Relaxed structures: FeBi2O6

In FeBi2O6, one Bi atom in 8 was replaced by Sn or Sb. All runs used one cell of 36 atoms, in which the atoms and the lattice relaxed.

FeBi2O6 (P42/mnm), spin-polarized, relaxed in PBEsol:
{"group": "P4_2/mnm", "cell": {"a": 4.873, "c": 9.733}, "sites": [["Bi", "4e", 0, 0, 0.3339], ["Fe", "2a", 0, 0, 0], ["O", "4f", 0.2301, 0.7699, 0.5], ["O", "8j", 0.1795, 0.8205, 0.1452]]}

Sn substituting for Bi in FeBi2O6 (P42/mnm), 1 in 8, spin-polarized, relaxed in PBEsol:
36
Lattice="-4.8372 4.8372 0 -4.8282 -4.8282 0 4.8327 -0.0045 9.7036" pbc="T T T"
O -3.516 -3.516 0.046
O -6.144 -1.307 0.011
O -1.312 -1.312 0.046
O -3.521 1.316 0.011
Fe 0 0 0.051
O -3.956 -0.872 1.428
O -5.709 0.881 1.428
Bi -2.414 -2.414 1.639
O -0.855 0.855 1.556
Bi -2.419 2.419 1.612
O -3.982 3.982 1.556
Bi -4.833 0.004 3.241
Sn 0 0 3.236
O -3.322 -3.322 3.413
O -6.378 -1.541 3.422
O -1.506 -1.506 3.413
O -3.287 1.55 3.422
O 1.04 -1.04 4.744
O -1.04 1.04 4.744
Fe -2.414 -2.414 4.824
O -3.725 -1.103 4.844
O -5.94 1.112 4.844
Fe -2.419 2.419 4.802
O -1.548 -1.548 6.235
O 1.548 1.548 6.235
O -3.28 1.557 6.192
O -1.557 3.28 6.192
Bi 0 0 6.402
Bi -4.833 0.004 6.486
Bi -2.414 -2.414 8.087
Bi -2.419 2.419 8.087
O 0.863 -0.863 8.291
O -0.863 0.863 8.291
O -0.863 -3.965 8.372
O -3.965 -0.863 8.372
Fe 0 0 9.684

Sb substituting for Bi in FeBi2O6 (P42/mnm), 1 in 8, spin-polarized, relaxed in PBEsol:
36
Lattice="-4.8916 4.8916 0 -4.835 -4.835 0 4.8633 -0.0283 9.6992" pbc="T T T"
O -3.544 -3.544 0.048
O -6.166 -1.274 0.007
O -1.291 -1.291 0.048
O -3.561 1.331 0.007
Fe 0 0 0.056
O -3.977 -0.858 1.425
O -5.75 0.915 1.425
Bi -2.418 -2.417 1.626
O -0.853 0.853 1.621
Bi -2.446 2.446 1.621
O -4.038 4.038 1.621
Bi -4.863 0.028 3.232
Sb 0 0 3.227
O -3.358 -3.358 3.384
O -6.408 -1.517 3.444
O -1.477 -1.477 3.384
O -3.318 1.573 3.444
O 0.983 -0.983 4.684
O -0.983 0.983 4.684
O -3.722 -1.113 4.845
O -6.004 1.169 4.845
Fe -2.446 2.446 4.79
Fe -2.417 -2.418 4.851
O -1.55 -1.55 6.231
O -3.306 1.585 6.169
O 1.55 1.55 6.231
O -1.585 3.306 6.169
Bi 0 0 6.411
Bi -4.863 0.028 6.48
Bi -2.417 -2.418 8.099
Bi -2.446 2.446 8.084
O 0.876 -0.876 8.296
O -0.876 0.876 8.296
O -0.846 -3.989 8.369
O -3.989 -0.846 8.369
Fe 0 0 9.666
